Relaxed structures from a DFT study of interstitial H at the 30° Shockley partial in Ge (Fd-3m)

They can include metastable forms and reference structures, such as a clean host or a free molecule. Learned potentials proposed many of the starting structures, and made any amorphous part.

The defect in the perfect supercell (Ge576H, net moment 1 μB), relaxed in r2SCAN:
577
Lattice="20.8635 -19.6703 0 20.8635 19.6703 0 0 0 16.0607" pbc="T T T"
Ge 20.863 -17.21 -0.001
Ge 23.181 -16.391 -0.001
Ge 16.227 -13.932 -0.001
Ge 23.181 -13.933 -0.001
Ge 18.545 -13.113 -0.001
Ge 25.499 -13.113 -0.001
Ge 11.59 -10.654 -0.001
Ge 18.545 -10.655 -0.001
Ge 25.5 -10.655 -0.001
Ge 13.909 -9.835 -0.001
Ge 20.863 -9.836 -0.001
Ge 13.909 -7.377 -0.001
Ge 20.863 -7.378 0
Ge 27.809 -7.377 0.01
Ge 9.273 -6.556 -0.002
Ge 16.228 -6.557 -0.001
Ge 23.181 -6.557 0
Ge 30.122 -6.556 0.013
Ge 9.272 -4.098 -0.001
Ge 16.227 -4.099 -0.001
Ge 23.182 -4.099 0.001
Ge 30.135 -4.097 0.005
Ge 37.09 -4.099 -0.001
Ge 4.637 -3.276 -0.001
Ge 11.59 -3.279 -0.001
Ge 18.546 -3.28 -0.001
Ge 25.5 -3.279 0.001
Ge 32.449 -3.264 0.013
Ge 4.636 -0.818 -0.001
Ge 11.59 -0.821 -0.001
Ge 18.546 -0.822 -0.001
Ge 25.5 -0.82 0.001
Ge 32.451 -0.81 0.01
Ge -0.001 0.002 -0.002
Ge 6.954 0.001 -0.001
Ge 13.908 -0.002 -0.001
Ge 20.863 0 -0.001
Ge 27.818 0.001 0.001
Ge 6.954 2.459 -0.001
Ge 13.908 2.456 -0.001
Ge 27.818 2.459 0.001
Ge 34.772 2.46 -0.001
Ge 16.23 3.264 0.004
Ge 23.18 3.28 -0.001
Ge 30.135 3.28 0
Ge 37.09 3.28 -0.001
Ge 16.231 5.717 0.007
Ge 30.135 5.739 -0.001
Ge 25.498 6.558 -0.002
Ge 32.454 6.558 -0.001
Ge 11.593 9.017 -0.001
Ge 27.817 9.837 -0.002
Ge 13.884 12.312 0.021
Ge 20.883 12.297 0.007
Ge 27.818 12.295 -0.001
Ge 23.195 13.117 0.004
Ge 23.183 15.575 -0.001
Ge 19.703 -16.391 2.007
Ge 19.704 -13.933 2.007
Ge 26.659 -13.932 2.006
Ge 15.068 -13.113 2.007
Ge 22.022 -13.114 2.007
Ge 15.067 -10.654 2.006
Ge 22.022 -10.656 2.007
Ge 28.976 -10.654 2.007
Ge 10.431 -9.834 2.006
Ge 17.386 -9.835 2.006
Ge 24.34 -9.836 2.007
Ge 31.293 -9.833 2.005
Ge 10.432 -7.376 2.006
Ge 17.386 -7.377 2.007
Ge 24.336 -7.378 2.011
Ge 31.296 -7.374 2.018
Ge 12.75 -6.557 2.006
Ge 19.705 -6.558 2.007
Ge 26.652 -6.557 2.014
Ge 33.615 -6.557 2.041
Ge 5.796 -4.096 2.006
Ge 12.749 -4.099 2.006
Ge 19.705 -4.1 2.007
Ge 26.658 -4.098 2.011
Ge 33.611 -4.099 2.018
Ge 8.114 -3.277 2.006
Ge 15.068 -3.28 2.007
Ge 22.023 -3.279 2.008
Ge 28.976 -3.278 2.011
Ge 35.928 -3.276 2.005
Ge 1.158 -0.818 2.006
Ge 8.114 -0.818 2.006
Ge 15.068 -0.822 2.007
Ge 22.023 -0.82 2.007
Ge 28.976 -0.819 2.011
Ge 35.93 -0.819 2.007
Ge 3.476 0.001 2.006
Ge 10.431 0.001 2.006
Ge 17.388 -0.007 2.009
Ge 24.341 0 2.008
Ge 31.292 0.008 2.014
Ge 38.248 0 2.006
Ge 17.389 2.45 2.01
Ge 3.477 2.46 2.006
Ge 10.431 2.46 2.006
Ge 24.34 2.459 2.007
Ge 31.294 2.464 2.011
Ge 38.249 2.459 2.007
Ge 5.795 3.28 2.006
Ge 12.749 3.279 2.006
Ge 19.703 3.28 2.005
Ge 26.658 3.279 2.007
Ge 33.613 3.28 2.007
Ge 12.749 5.738 2.005
Ge 19.703 5.74 2.003
Ge 26.658 5.738 2.007
Ge 33.613 5.738 2.007
Ge 8.114 6.558 2.006
Ge 15.067 6.56 2.002
Ge 22.021 6.559 2.005
Ge 28.976 6.558 2.007
Ge 15.062 9.021 1.99
Ge 22.019 9.017 2.003
Ge 28.976 9.017 2.006
Ge 17.381 9.84 1.996
Ge 24.338 9.838 2.005
Ge 17.379 12.299 1.991
Ge 24.348 12.296 2.01
Ge 19.701 13.115 2.002
Ge 26.664 13.116 2.009
Ge 19.703 15.574 2.005
Ge 22.021 16.394 2.006
Ge 20.863 -17.211 4.014
Ge 23.181 -16.391 4.014
Ge 16.227 -13.933 4.014
Ge 23.181 -13.933 4.014
Ge 18.545 -13.114 4.014
Ge 25.499 -13.113 4.014
Ge 11.59 -10.653 4.014
Ge 18.544 -10.655 4.014
Ge 25.499 -10.655 4.015
Ge 13.909 -9.835 4.014
Ge 20.862 -9.836 4.014
Ge 27.817 -9.836 4.015
Ge 13.909 -7.377 4.014
Ge 20.862 -7.379 4.016
Ge 27.816 -7.377 4.021
Ge 9.276 -6.555 4.014
Ge 16.227 -6.558 4.014
Ge 23.18 -6.557 4.018
Ge 30.134 -6.557 4.022
Ge 9.273 -4.097 4.014
Ge 16.227 -4.099 4.014
Ge 23.182 -4.099 4.017
Ge 30.137 -4.099 4.021
Ge 37.088 -4.098 4.013
Ge 4.635 -3.276 4.013
Ge 11.591 -3.278 4.014
Ge 18.546 -3.283 4.015
Ge 25.5 -3.278 4.018
Ge 32.454 -3.275 4.022
Ge 4.636 -0.818 4.014
Ge 11.591 -0.819 4.014
Ge 18.547 -0.826 4.015
Ge 25.5 -0.82 4.017
Ge 32.453 -0.817 4.021
Ge 39.407 -0.82 4.014
Ge -0.002 0.001 4.014
Ge 6.954 0.002 4.014
Ge 13.909 0 4.014
Ge 20.863 0 4.014
Ge 27.818 0.001 4.018
Ge 34.772 0.002 4.015
Ge 6.954 2.46 4.014
Ge 13.908 2.459 4.013
Ge 20.863 2.459 4.013
Ge 27.818 2.459 4.017
Ge 34.772 2.461 4.015
Ge 9.272 3.28 4.014
Ge 16.226 3.279 4.012
Ge 23.181 3.279 4.014
Ge 30.135 3.282 4.018
Ge 37.09 3.279 4.014
Ge 9.273 5.739 4.014
Ge 16.225 5.739 4.012
Ge 23.181 5.738 4.013
Ge 30.135 5.74 4.016
Ge 11.591 6.559 4.012
Ge 18.543 6.56 4.01
Ge 25.499 6.558 4.013
Ge 32.453 6.559 4.014
Ge 11.59 9.018 4.013
Ge 18.541 9.019 4.007
Ge 25.498 9.017 4.013
Ge 13.909 9.838 4.004
Ge 20.86 9.838 4.01
Ge 27.817 9.837 4.013
Ge 13.906 12.296 4.046
Ge 20.86 12.296 4.012
Ge 27.823 12.296 4.014
Ge 16.225 13.113 4.005
Ge 23.18 13.116 4.012
Ge 23.181 15.574 4.013
Ge 18.543 16.392 4.013
Ge 19.703 -16.391 6.022
Ge 19.704 -13.933 6.022
Ge 26.659 -13.933 6.022
Ge 15.068 -13.113 6.022
Ge 22.022 -13.114 6.022
Ge 15.067 -10.655 6.022
Ge 22.02 -10.656 6.021
Ge 28.977 -10.654 6.022
Ge 10.431 -9.834 6.021
Ge 17.386 -9.836 6.022
Ge 24.337 -9.836 6.021
Ge 10.433 -7.375 6.022
Ge 17.384 -7.378 6.022
Ge 24.341 -7.378 6.026
Ge 31.298 -7.375 6.034
Ge 12.751 -6.556 6.022
Ge 19.703 -6.559 6.023
Ge 26.661 -6.558 6.029
Ge 5.795 -4.096 6.021
Ge 12.75 -4.098 6.021
Ge 19.705 -4.102 6.023
Ge 26.66 -4.1 6.027
Ge 33.613 -4.1 6.034
Ge 8.114 -3.277 6.021
Ge 15.068 -3.279 6.021
Ge 22.022 -3.279 6.023
Ge 28.979 -3.28 6.029
Ge 35.931 -3.278 6.023
Ge 1.158 -0.818 6.021
Ge 8.113 -0.818 6.021
Ge 15.068 -0.821 6.021
Ge 22.022 -0.82 6.022
Ge 28.978 -0.821 6.027
Ge 35.93 -0.819 6.022
Ge 3.476 0.001 6.021
Ge 10.431 0.001 6.021
Ge 17.387 -0.003 6.02
Ge 24.34 0.001 6.023
Ge 31.296 -0.001 6.029
Ge 38.248 0.001 6.022
Ge 3.477 2.459 6.021
Ge 10.431 2.459 6.021
Ge 17.387 2.455 6.018
Ge 24.34 2.459 6.022
Ge 31.295 2.46 6.026
Ge 38.249 2.459 6.022
Ge 5.795 3.279 6.021
Ge 12.749 3.279 6.021
Ge 19.703 3.28 6.02
Ge 26.658 3.28 6.023
Ge 33.612 3.282 6.021
Ge 12.749 5.738 6.021
Ge 19.702 5.739 6.019
Ge 26.658 5.738 6.022
Ge 33.612 5.74 6.021
Ge 8.113 6.558 6.022
Ge 15.068 6.558 6.021
Ge 22.021 6.559 6.019
Ge 28.975 6.56 6.022
Ge 15.066 9.017 6.012
Ge 22.019 9.017 6.019
Ge 28.976 9.018 6.021
Ge 10.432 9.836 6.023
Ge 17.383 9.838 6.015
Ge 24.338 9.837 6.019
Ge 17.384 12.296 6.012
Ge 24.343 12.296 6.018
Ge 19.703 13.115 6.021
Ge 26.661 13.116 6.019
Ge 19.703 15.573 6.021
Ge 22.021 16.394 6.021
Ge 33.615 -6.558 6.054
Ge 20.863 -17.211 8.029
Ge 23.181 -16.391 8.029
Ge 16.227 -13.933 8.029
Ge 23.181 -13.934 8.029
Ge 18.545 -13.113 8.029
Ge 25.499 -13.114 8.029
Ge 11.59 -10.653 8.029
Ge 18.545 -10.655 8.03
Ge 25.496 -10.655 8.028
Ge 13.909 -9.835 8.029
Ge 20.863 -9.836 8.03
Ge 27.812 -9.835 8.027
Ge 13.909 -7.376 8.03
Ge 20.861 -7.379 8.03
Ge 27.825 -7.378 8.038
Ge 9.274 -6.556 8.028
Ge 16.227 -6.557 8.03
Ge 23.179 -6.557 8.03
Ge 30.149 -6.56 8.046
Ge 9.272 -4.097 8.029
Ge 16.227 -4.099 8.03
Ge 23.181 -4.099 8.031
Ge 30.142 -4.102 8.039
Ge 37.088 -4.099 8.032
Ge 4.637 -3.276 8.028
Ge 11.591 -3.279 8.029
Ge 18.546 -3.28 8.029
Ge 25.499 -3.278 8.032
Ge 32.462 -3.289 8.047
Ge 4.636 -0.818 8.028
Ge 11.59 -0.82 8.029
Ge 18.546 -0.823 8.028
Ge 25.499 -0.82 8.031
Ge 32.457 -0.825 8.038
Ge 39.408 -0.819 8.03
Ge -0.001 0.001 8.029
Ge 6.954 0.001 8.029
Ge 13.909 -0.001 8.028
Ge 20.863 0 8.029
Ge 27.817 0.001 8.032
Ge 34.77 0.007 8.027
Ge 6.954 2.46 8.029
Ge 13.908 2.457 8.028
Ge 20.862 2.459 8.028
Ge 27.817 2.46 8.031
Ge 34.771 2.464 8.028
Ge 9.272 3.279 8.029
Ge 16.228 3.271 8.025
Ge 23.18 3.28 8.029
Ge 30.134 3.283 8.03
Ge 37.09 3.28 8.029
Ge 9.273 5.738 8.03
Ge 16.23 5.727 8.024
Ge 23.18 5.738 8.029
Ge 30.135 5.74 8.03
Ge 11.59 6.559 8.028
Ge 18.544 6.56 8.026
Ge 25.498 6.559 8.029
Ge 32.454 6.559 8.03
Ge 11.592 9.018 8.032
Ge 18.54 9.02 8.028
Ge 25.498 9.017 8.028
Ge 13.907 9.85 8.011
Ge 20.86 9.837 8.026
Ge 27.817 9.838 8.028
Ge 20.873 12.296 8.024
Ge 27.819 12.296 8.028
Ge 16.213 13.111 8.011
Ge 23.189 13.117 8.024
Ge 23.183 15.575 8.028
Ge 18.542 16.393 8.028
Ge 13.887 12.31 8.091
Ge 19.704 -16.39 10.037
Ge 19.704 -13.932 10.037
Ge 26.659 -13.933 10.037
Ge 15.068 -13.113 10.037
Ge 22.022 -13.113 10.037
Ge 15.068 -10.654 10.037
Ge 22.022 -10.656 10.037
Ge 28.97 -10.655 10.033
Ge 10.431 -9.834 10.037
Ge 17.386 -9.835 10.037
Ge 24.34 -9.836 10.037
Ge 31.28 -9.823 10.028
Ge 10.431 -7.375 10.037
Ge 17.386 -7.377 10.038
Ge 24.337 -7.378 10.037
Ge 12.75 -6.557 10.037
Ge 19.704 -6.558 10.038
Ge 26.653 -6.557 10.037
Ge 5.795 -4.096 10.036
Ge 12.749 -4.098 10.037
Ge 19.705 -4.1 10.038
Ge 26.66 -4.099 10.039
Ge 8.113 -3.278 10.036
Ge 15.068 -3.279 10.037
Ge 22.022 -3.279 10.038
Ge 28.978 -3.279 10.041
Ge 35.915 -3.266 10.028
Ge 1.16 -0.817 10.036
Ge 8.113 -0.82 10.036
Ge 15.067 -0.821 10.037
Ge 22.022 -0.82 10.037
Ge 28.977 -0.82 10.039
Ge 35.929 -0.812 10.033
Ge 3.477 0.002 10.036
Ge 10.431 -0.001 10.036
Ge 17.387 -0.004 10.036
Ge 24.34 0.001 10.038
Ge 31.293 0.006 10.037
Ge 38.249 0.002 10.038
Ge 3.477 2.46 10.036
Ge 10.43 2.457 10.036
Ge 17.387 2.454 10.034
Ge 24.34 2.459 10.037
Ge 31.294 2.463 10.037
Ge 38.25 2.46 10.037
Ge 5.794 3.279 10.037
Ge 12.749 3.276 10.035
Ge 19.703 3.279 10.035
Ge 26.658 3.28 10.038
Ge 33.613 3.281 10.037
Ge 12.748 5.734 10.035
Ge 19.702 5.738 10.035
Ge 26.657 5.738 10.037
Ge 33.613 5.739 10.037
Ge 15.071 6.542 10.029
Ge 8.113 6.557 10.037
Ge 22.02 6.559 10.036
Ge 28.976 6.559 10.037
Ge 15.066 8.996 10
Ge 22.02 9.018 10.035
Ge 28.976 9.017 10.037
Ge 17.381 9.84 10.036
Ge 24.339 9.837 10.035
Ge 17.404 12.303 10.001
Ge 24.344 12.296 10.034
Ge 19.719 13.117 10.029
Ge 26.661 13.116 10.035
Ge 19.706 15.576 10.035
Ge 22.024 16.395 10.035
Ge 31.347 -7.364 10.051
Ge 33.619 -4.15 10.052
Ge 33.699 -6.617 10.197
Ge 20.866 -17.206 12.044
Ge 23.183 -16.388 12.044
Ge 16.227 -13.932 12.045
Ge 23.183 -13.931 12.044
Ge 18.545 -13.113 12.045
Ge 25.5 -13.112 12.044
Ge 11.59 -10.654 12.044
Ge 18.545 -10.655 12.045
Ge 25.5 -10.655 12.045
Ge 13.909 -9.835 12.044
Ge 20.863 -9.836 12.045
Ge 27.817 -9.834 12.044
Ge 13.909 -7.377 12.045
Ge 20.864 -7.378 12.046
Ge 27.812 -7.376 12.043
Ge 9.273 -6.556 12.044
Ge 16.227 -6.557 12.045
Ge 23.181 -6.557 12.046
Ge 30.127 -6.56 12.029
Ge 9.272 -4.097 12.044
Ge 16.227 -4.099 12.045
Ge 23.182 -4.099 12.046
Ge 30.139 -4.1 12.049
Ge 37.101 -4.061 12.026
Ge 4.635 -3.277 12.044
Ge 11.59 -3.278 12.044
Ge 18.546 -3.28 12.045
Ge 25.5 -3.279 12.046
Ge 32.454 -3.268 12.03
Ge 4.635 -0.82 12.044
Ge 11.59 -0.82 12.044
Ge 18.546 -0.822 12.044
Ge 25.5 -0.82 12.046
Ge 32.452 -0.813 12.043
Ge 39.417 -0.809 12.046
Ge 0.005 0.009 12.044
Ge 6.952 -0.002 12.044
Ge 13.908 -0.001 12.044
Ge 20.863 0 12.044
Ge 27.818 0.001 12.046
Ge 34.771 0.003 12.044
Ge 6.95 2.455 12.044
Ge 13.908 2.457 12.044
Ge 20.862 2.459 12.044
Ge 27.817 2.459 12.046
Ge 34.772 2.46 12.045
Ge 9.267 3.27 12.044
Ge 16.228 3.274 12.04
Ge 23.18 3.28 12.044
Ge 30.135 3.28 12.046
Ge 37.09 3.28 12.044
Ge 9.266 5.726 12.045
Ge 16.226 5.73 12.046
Ge 23.18 5.738 12.044
Ge 30.135 5.739 12.045
Ge 11.582 6.54 12.044
Ge 18.541 6.558 12.041
Ge 25.498 6.559 12.044
Ge 32.453 6.558 12.045
Ge 11.56 8.994 12.026
Ge 18.542 9.018 12.044
Ge 25.498 9.017 12.044
Ge 13.888 9.731 12.009
Ge 20.86 9.84 12.041
Ge 27.817 9.837 12.044
Ge 20.869 12.298 12.046
Ge 27.819 12.296 12.044
Ge 23.185 13.115 12.04
Ge 16.317 13.169 12.009
Ge 23.181 15.574 12.044
Ge 18.558 16.407 12.044
Ge 14.159 12.117 12.485
H 14.943 11.565 13.816
Ge 35.93 -3.281 14.049
Ge 19.701 5.738 14.05
Ge 15.059 8.98 14.038
Ge 22.02 9.018 14.05
Ge 10.436 9.838 14.049
Ge 17.368 9.849 14.036
Ge 17.416 12.315 14.038
Ge 19.704 -16.391 14.052
Ge 19.704 -13.933 14.052
Ge 26.659 -13.931 14.052
Ge 15.068 -13.113 14.052
Ge 22.022 -13.113 14.052
Ge 15.068 -10.655 14.052
Ge 22.022 -10.655 14.053
Ge 28.981 -10.652 14.051
Ge 10.431 -9.834 14.052
Ge 17.386 -9.835 14.052
Ge 24.34 -9.835 14.052
Ge 10.432 -7.376 14.052
Ge 17.386 -7.377 14.052
Ge 24.341 -7.377 14.054
Ge 31.256 -7.369 14.055
Ge 12.75 -6.557 14.052
Ge 19.704 -6.558 14.053
Ge 26.659 -6.558 14.055
Ge 33.539 -6.503 14.117
Ge 5.794 -4.097 14.052
Ge 12.749 -4.098 14.052
Ge 19.705 -4.1 14.053
Ge 26.66 -4.099 14.055
Ge 33.593 -4.062 14.055
Ge 8.112 -3.278 14.052
Ge 15.068 -3.279 14.052
Ge 22.023 -3.279 14.053
Ge 28.978 -3.278 14.053
Ge 1.162 -0.814 14.052
Ge 8.111 -0.821 14.052
Ge 15.067 -0.821 14.052
Ge 22.023 -0.82 14.053
Ge 28.978 -0.82 14.055
Ge 35.93 -0.823 14.051
Ge 3.479 0.004 14.052
Ge 10.429 -0.003 14.052
Ge 17.386 -0.002 14.051
Ge 24.341 0 14.053
Ge 31.295 0.001 14.055
Ge 38.248 0.002 14.052
Ge 3.478 2.462 14.052
Ge 10.428 2.454 14.052
Ge 17.386 2.455 14.051
Ge 24.34 2.459 14.053
Ge 31.295 2.459 14.054
Ge 38.249 2.46 14.053
Ge 5.795 3.28 14.052
Ge 12.745 3.274 14.052
Ge 19.703 3.279 14.051
Ge 26.658 3.28 14.053
Ge 33.613 3.28 14.052
Ge 12.751 5.73 14.053
Ge 26.658 5.738 14.052
Ge 33.613 5.739 14.052
Ge 15.075 6.531 14.065
Ge 8.113 6.559 14.052
Ge 22.019 6.559 14.05
Ge 28.976 6.559 14.052
Ge 28.976 9.017 14.052
Ge 24.338 9.837 14.051
Ge 24.342 12.296 14.051
Ge 19.73 13.116 14.065
Ge 26.66 13.115 14.051
Ge 19.711 15.574 14.053
Ge 22.025 16.399 14.052
Ge 18.536 9.022 16.046
Ge 13.905 9.846 16.036
Ge 16.216 13.115 16.037
Ge 27.817 -9.836 16.059
Ge 39.408 -0.819 16.059
Ge 34.772 0.002 16.059
Ge 20.863 2.459 16.059
Ge 9.271 3.279 16.059
Ge 9.273 5.738 16.059
Ge 23.18 5.738 16.059
Ge 11.59 6.557 16.056
Ge 18.541 6.56 16.056
Ge 25.498 9.017 16.059
Ge 20.859 9.839 16.056
Ge 18.544 16.394 16.056
